Relaxed surfaces of Mg8RuHg3S12 (P1)

Miller indices refer to the conventional cell with roughly a = 7.0 Å, b = 7.0 Å, c = 12.8 Å, alpha = 100.5°, beta = 100.5°, gamma = 109.6°. A slab's termination, or an adsorbate's site, needn't be the most stable one. Unless it was free, the lattice is the bulk crystal's, which may come from another functional.

A (001) slab (6 Hg, 16 Mg, 2 Ru and 24 S atoms), relaxed in r2SCAN with the first 16 atoms held:
48
Lattice="7.0228 0 0 2.2331 13.2189 0 0 0 24.5092" pbc="T T F"
S 2.293 0.879 11.171
Ru 2.316 3.308 11.166
S 4.631 4.147 11.204
S 6.921 7.489 11.171
Ru 6.944 9.918 11.166
S 2.236 10.757 11.204
Mg 7.007 0.004 11.252
Mg 4.612 6.614 11.252
Mg 5.8 3.307 13.192
S 1.121 4.041 13.159
Mg 3.405 9.916 13.192
S 5.749 10.65 13.159
S 5.911 0.868 13.26
Hg 8.107 6.599 13.277
S 3.516 7.478 13.26
Hg 5.713 13.208 13.277
S 2.483 0.884 7.128
S 4.658 3.984 7.13
S 7.111 7.494 7.128
S 2.263 10.594 7.13
Hg 5.032 6.335 7.639
Hg 2.637 12.944 7.639
Mg 2.507 3.18 7.691
Mg 7.135 9.789 7.691
Mg 3.521 0.067 9.17
Mg 5.779 3.295 9.174
Mg 8.149 6.677 9.17
Mg 3.384 9.904 9.174
S 5.816 0.861 9.31
S 1.038 4.22 9.273
S 3.421 7.471 9.31
S 5.666 10.83 9.273
S 4.614 4.179 15.135
S 2.22 10.789 15.135
Mg 2.318 3.374 15.25
Mg 6.946 9.983 15.25
Mg 6.976 0.001 15.317
S 2.224 0.928 15.335
Mg 4.581 6.611 15.317
S 6.852 7.537 15.335
Hg 6.2 3.043 16.811
Hg 3.805 9.652 16.811
Mg 1.31 6.505 16.886
Mg 5.938 13.114 16.886
S 1.283 4.182 17.296
S 5.911 10.791 17.296
S 5.871 0.694 17.373
S 3.476 7.303 17.373

A (11-1) slab (18 Hg, 48 Mg, 6 Ru and 72 S atoms), relaxed in r2SCAN with the first 48 atoms held:
144
Lattice="13.4018 0 0 3.5144 20.7786 0 0 0 24.6593" pbc="T T F"
S 3.041 3.069 11.244
S 11.499 13.458 11.244
Mg 6.734 0.009 11.32
S 12.921 1.27 11.32
Hg 10.393 1.73 11.278
Mg 0.628 3.446 11.328
S 6.669 4.733 11.311
Mg 4.26 5.188 11.315
S 10.236 6.374 11.321
Mg 7.845 6.887 11.292
Hg 11.486 8.613 11.304
S 4.185 9.876 11.327
Mg 1.79 10.399 11.32
S 7.977 11.659 11.32
Hg 5.449 12.12 11.278
Mg 9.086 13.835 11.328
S 15.127 15.122 11.311
Mg 12.718 15.578 11.315
S 5.292 16.764 11.321
Mg 16.303 17.276 11.292
Hg 6.543 19.002 11.304
S 12.643 20.266 11.327
S 14.024 8.256 11.397
S 9.081 18.646 11.397
S 7.173 8.225 13.24
S 15.631 18.614 13.24
S 6.216 1.285 13.335
Hg 3.683 1.715 13.329
Mg 7.329 3.461 13.319
S 13.387 4.802 13.258
Mg 10.966 5.178 13.333
S 3.648 6.45 13.338
Mg 1.228 6.913 13.347
Ru 4.773 8.632 13.328
Mg 8.412 10.353 13.336
S 14.674 11.674 13.335
Hg 12.141 12.104 13.329
Mg 2.385 13.85 13.319
S 8.443 15.191 13.258
Mg 6.022 15.567 13.333
S 12.106 16.839 13.338
Mg 9.687 17.302 13.347
Ru 13.231 19.021 13.328
Mg 16.87 20.742 13.336
S 9.74 3.065 13.394
S 10.816 9.91 13.415
S 4.797 13.454 13.394
S 5.872 20.3 13.415
S 13.979 8.27 7.039
S 9.035 18.659 7.039
S 12.734 1.112 7.204
S 3.212 2.928 7.176
S 6.676 4.651 7.203
S 10.531 6.408 7.196
S 7.79 11.501 7.204
S 11.67 13.317 7.176
S 15.134 15.04 7.203
S 5.587 16.797 7.196
S 4.229 9.882 7.265
S 12.687 20.272 7.265
Mg 10.437 1.434 7.681
Hg 0.824 2.983 7.694
Mg 4.367 4.922 7.693
Hg 8.155 6.56 7.711
Mg 11.699 8.411 7.655
Mg 1.925 10.111 7.663
Mg 5.493 11.824 7.681
Hg 9.282 13.372 7.694
Mg 12.825 15.312 7.693
Hg 3.211 16.949 7.711
Mg 6.756 18.801 7.655
Mg 10.384 20.5 7.663
Hg 14.508 7.003 9.146
Hg 9.564 17.393 9.146
S 9.624 3.096 9.211
Ru 7.211 3.496 9.216
Mg 4.834 8.648 9.25
S 10.893 10.033 9.223
S 4.68 13.485 9.211
Ru 15.669 13.885 9.216
Mg 13.293 19.037 9.25
S 5.949 20.423 9.223
S 6.12 1.293 9.332
Mg 3.704 1.751 9.256
Mg 10.942 5.183 9.259
S 3.672 6.5 9.331
Mg 8.458 10.376 9.253
S 14.578 11.682 9.332
Mg 12.162 12.141 9.256
Mg 5.998 15.572 9.259
S 12.13 16.889 9.331
Mg 3.515 20.765 9.253
S 13.338 4.725 9.36
S 7.248 8.262 9.375
S 8.394 15.114 9.36
S 15.706 18.652 9.375
S 12.685 1.225 15.331
S 6.679 4.746 15.315
S 10.416 6.49 15.334
S 13.977 8.289 15.275
S 4.199 9.949 15.307
S 7.741 11.615 15.331
S 15.137 15.135 15.315
S 5.473 16.879 15.334
S 9.033 18.678 15.275
S 12.658 20.339 15.307
Mg 6.749 0.035 15.394
Mg 10.267 1.733 15.397
S 3.038 3.1 15.421
Mg 4.268 5.21 15.406
Mg 11.56 8.659 15.432
Mg 1.805 10.424 15.394
Mg 5.324 12.123 15.397
S 11.496 13.49 15.421
Mg 12.726 15.599 15.406
Mg 6.616 19.048 15.432
Hg 13.87 3.521 15.475
Hg 7.877 7.072 15.469
Hg 8.927 13.91 15.475
Hg 16.336 17.461 15.469
Ru 7.486 3.054 16.795
Ru 2.542 13.443 16.795
Mg 5.017 8.377 16.929
Mg 13.475 18.767 16.929
Mg 3.798 1.448 16.979
Mg 11.031 4.919 17.027
Hg 1.39 6.567 16.969
Mg 8.633 10.121 16.994
Mg 12.257 11.837 16.979
Mg 6.087 15.308 17.027
Hg 9.848 16.957 16.969
Mg 3.689 20.51 16.994
S 6.134 1.245 17.417
S 9.744 2.961 17.443
S 10.946 9.925 17.403
S 14.592 11.634 17.417
S 4.8 13.351 17.443
S 6.002 20.314 17.403
S 3.788 6.425 17.452
S 12.246 16.814 17.452
S 7.287 8.264 17.603
S 15.746 18.653 17.603
S 13.319 4.7 17.653
S 8.376 15.089 17.653

A (010) slab (12 Hg, 32 Mg, 4 Ru and 48 S atoms), relaxed in r2SCAN with the first 36 atoms held:
96
Lattice="7.0228 0 0 -2.3969 25.0834 0 0 0 26.9027" pbc="T T F"
S 2.322 7.954 11.111
S 4.635 20.496 11.111
Ru 0.001 3.944 11.426
Ru 2.314 16.485 11.426
S 5.811 6.055 11.743
S 1.101 18.597 11.743
Mg 3.485 1.989 11.956
Mg -1.225 14.531 11.956
S 2.316 4.127 12.245
S 4.629 16.669 12.245
Mg -0.001 0.063 12.497
Mg 2.312 12.605 12.497
S 5.829 2.213 12.656
S 1.119 14.755 12.656
Hg 5.802 10.646 13.03
Hg 1.092 23.188 13.03
S 2.283 0.35 13.315
S 4.596 12.891 13.315
Hg 2.293 8.632 13.587
Hg 4.606 21.174 13.587
S 1.186 10.927 13.875
S 3.499 23.469 13.875
Mg 5.83 6.678 14.114
Mg 1.12 19.22 14.114
S 4.7 8.816 14.449
S -0.01 21.358 14.449
Mg 2.297 4.729 14.638
Mg 4.61 17.27 14.638
S 1.089 6.828 14.964
S 3.402 19.37 14.964
Hg 5.792 2.771 15.155
Hg 1.083 15.313 15.155
S 4.606 5.037 15.461
S -0.104 17.578 15.461
Mg 2.297 0.854 15.714
Mg 4.61 13.395 15.714
S 3.412 9.598 7.285
S -1.298 22.139 7.285
Hg 5.211 8.186 7.496
Hg 0.501 20.728 7.496
S 0.328 7.354 8.015
S 2.641 19.896 8.015
Mg 1.216 5.195 8.27
Mg 3.529 17.736 8.27
Hg 0.93 0.989 8.525
S 3.556 5.269 8.536
Hg 3.243 13.531 8.525
S -1.153 17.811 8.536
Mg 4.619 3.213 8.839
Mg -0.09 15.755 8.839
S -0.036 3.343 9.117
S 2.277 15.885 9.117
S 3.495 1.263 9.592
S -1.215 13.805 9.592
Mg 3.344 9.683 9.671
Mg -1.366 22.225 9.671
Mg -0.114 11.709 9.787
Mg 2.199 24.25 9.787
S 2.21 11.783 10.213
S 4.523 24.325 10.213
Mg -0.004 7.759 10.413
Mg 2.309 20.301 10.413
S 5.69 9.839 10.58
S 0.981 22.381 10.58
Mg 3.511 5.848 10.919
Mg -1.199 18.39 10.919
S 1.193 2.997 16.066
S 3.506 15.539 16.066
Mg 0.985 11.296 16.261
Mg 3.298 23.837 16.261
S 4.592 0.975 16.644
S -0.118 13.517 16.644
S 3.445 11.507 16.813
S -1.264 24.049 16.813
Mg 4.791 9.327 16.884
Mg 0.081 21.869 16.884
Mg 1.046 7.617 17.337
Mg 3.358 20.159 17.337
S -0.038 9.733 17.684
S 2.275 22.275 17.684
Ru 4.546 5.712 17.879
Ru -0.164 18.254 17.879
S 3.4 7.729 18.044
S -1.31 20.271 18.044
Mg 1.098 3.868 18.411
Mg 3.411 16.41 18.411
S -0.231 5.871 18.51
S 2.082 18.412 18.51
Hg 0.599 0.412 18.574
Mg 4.864 2.379 18.593
Hg 2.912 12.953 18.574
Mg 0.154 14.921 18.593
S 3.381 4.089 19.18
S -1.329 16.631 19.18
S -0.115 2.196 19.866
S 2.198 14.738 19.866

A (02-1) slab (24 Hg, 64 Mg, 8 Ru and 96 S atoms, net moment 5.3 μB), relaxed in r2SCAN with the first 72 atoms held:
192
Lattice="7.0228 0 0 -0.0041 48.4063 0 0 0 27.6609" pbc="T T F"
Mg 3.485 2.064 12.94
Ru 0.001 4.089 12.943
Hg 3.477 14.08 12.928
Mg 7.005 16.105 12.944
Mg 3.483 26.267 12.94
Ru -0.001 28.292 12.943
Hg 3.475 38.283 12.928
Mg 7.003 40.308 12.944
Mg 7.022 0.064 12.954
Mg 3.501 6.03 12.956
Mg 7.009 8.028 12.977
Mg 3.497 10.059 12.975
Mg 7.005 12.083 12.962
Mg 3.515 18.124 12.953
Hg 7.001 20.147 12.96
Hg 3.487 22.237 12.952
Mg 7.02 24.267 12.954
Mg 3.499 30.233 12.956
Mg 7.007 32.232 12.977
Mg 3.495 34.263 12.975
Mg 7.003 36.286 12.962
Mg 3.513 42.327 12.953
Hg 6.999 44.35 12.96
Hg 3.485 46.44 12.952
S 5.829 2.096 13.674
S 2.322 8.041 13.697
S 5.834 10.057 13.693
S 5.827 26.299 13.674
S 2.32 32.244 13.697
S 5.832 34.26 13.693
S 2.283 0.124 13.819
S 2.316 4.05 13.783
S 5.811 6.042 13.806
S 2.273 11.994 13.824
S 5.909 14.097 13.806
S 2.291 16.185 13.819
S 5.797 18.044 13.812
S 2.385 20.098 13.839
S 5.894 22.286 13.841
S 2.281 24.327 13.819
S 2.314 28.254 13.783
S 5.809 30.245 13.806
S 2.271 36.197 13.824
S 5.907 38.3 13.806
S 2.289 40.388 13.819
S 5.795 42.247 13.812
S 2.383 44.301 13.839
S 5.892 46.489 13.841
Hg 5.792 1.976 16.232
Mg 2.297 4 16.249
Mg 5.798 14.162 16.245
Ru 2.314 16.188 16.248
Hg 5.79 26.179 16.232
Mg 2.295 28.203 16.249
Mg 5.796 38.365 16.245
Ru 2.312 40.391 16.248
Mg 5.83 6.019 16.257
Hg 2.293 8.042 16.264
Hg 5.802 10.132 16.257
Mg 2.312 12.162 16.259
Mg 5.814 18.129 16.26
Mg 2.299 20.127 16.282
Mg 5.81 22.158 16.28
Mg 2.295 24.182 16.266
Mg 5.828 30.222 16.257
Hg 2.291 32.246 16.264
Hg 5.8 34.335 16.257
Mg 2.31 36.365 16.259
Mg 5.812 42.332 16.26
Mg 2.297 44.33 16.282
Mg 5.808 46.361 16.28
Mg 2.293 48.385 16.266
Hg 2.73 32.077 7.572
Hg 0.965 10.345 7.676
Hg 1.163 2.223 7.883
Hg 1.048 26.357 7.866
S 5.639 42.272 8.256
S 3.303 14.188 9.178
Mg 0.686 42.333 9.661
Mg 4.683 44.046 9.701
Ru 4.748 40.799 9.778
Mg 1.103 14.037 10.099
Mg 1.224 5.929 10.246
Mg 4.514 12.342 10.199
Mg 1.16 17.984 10.231
Mg 4.636 20.016 10.215
S -0.001 20.071 10.16
S 3.512 22.108 10.195
Mg 1.12 22.196 10.224
Mg 4.709 24.262 10.234
Mg 4.791 36.583 10.236
Mg 1.269 38.281 10.202
S 3.598 46.263 10.211
Mg 1.222 46.523 10.25
Mg 4.762 48.399 10.24
Mg 4.675 3.953 10.278
Hg 5.143 8.859 10.298
Mg 4.607 28.179 10.279
Mg 1.153 30.12 10.295
Hg 1.645 33.585 10.275
S 3.632 38.689 10.279
S 6.99 44.52 10.424
S 0.07 0.111 10.526
S 3.472 1.941 10.512
S 3.582 6.054 10.504
S 0.319 8.099 10.527
S 3.289 10.292 10.493
S 6.857 12.134 10.534
S 6.837 16.069 10.513
S 3.523 17.937 10.502
S 0.007 24.185 10.515
S 3.393 26.155 10.507
S 3.498 30.244 10.518
S 6.849 32.114 10.482
S 3.816 34.452 10.521
S 0.105 36.267 10.49
S 6.943 40.194 10.509
S 3.083 42.342 10.468
S 0.016 3.934 10.572
S 6.97 28.099 10.565
Ru 4.388 15.506 10.688
S 1.237 14.375 16.893
S 4.636 20.117 16.869
S 1.126 22.149 16.875
S 1.157 38.47 16.935
S 1.191 2.018 17.04
S 1.081 5.914 17.046
S 1.192 17.996 16.982
S 1.192 26.213 17.029
S 1.084 30.111 17.036
S 4.6 40.353 17.034
S 4.633 44.323 16.96
S 1.121 46.351 16.972
S 4.7 7.971 17.091
S 1.174 10.187 17.119
S 4.601 12.249 17.074
S 4.398 16.156 17.081
S 4.592 24.134 17.061
S 4.699 32.172 17.094
S 1.181 34.372 17.123
S 4.609 36.444 17.078
S 1.108 42.317 17.097
S 4.588 48.348 17.083
S 4.582 4.085 17.162
S 4.586 28.28 17.154
Ru 4.496 4.072 19.416
Ru 4.531 28.247 19.409
Mg 3.861 40.324 19.375
Mg 0.961 2.075 19.484
Mg 0.951 6.045 19.498
Mg 1.001 26.214 19.483
Mg 0.993 30.169 19.493
Mg 1.353 43.021 19.474
Mg 4.696 0.044 19.572
Mg 4.751 8.104 19.593
Mg 4.484 12.062 19.643
S 6.72 16.023 19.614
Mg 0.998 18.03 19.627
Mg 4.726 24.229 19.555
Mg 4.788 32.304 19.605
Mg 4.77 36.186 19.571
Mg 1.06 9.965 19.685
Mg 1.207 34.03 19.661
Hg 4.525 44.532 19.747
Mg 4.36 16.128 19.831
Hg 1.017 22.169 19.874
Hg 4.328 20.229 20
Hg 0.978 46.517 19.97
S 3.448 2.28 20.127
S 3.457 5.85 20.143
Hg 1.046 13.888 20.11
S 6.849 20.066 20.12
S 3.479 26.449 20.12
S 3.494 30.027 20.148
S 6.565 4.048 20.225
S 3.405 9.972 20.171
S 6.603 28.184 20.214
S 3.534 34.231 20.228
S 6.978 7.948 20.394
S 6.763 11.873 20.361
S 6.944 24.357 20.433
S 0.011 32.084 20.374
Hg 1.734 37.31 20.432
S 3.359 42.329 20.443
S 6.886 0.266 20.497
S 3.425 14.06 20.5
S 3.216 18.108 20.489
S 3.419 22.451 20.501
S 3.863 38.277 20.55
S 3.431 46.628 20.48
S 6.94 35.897 20.607
S 6.878 44.391 20.606
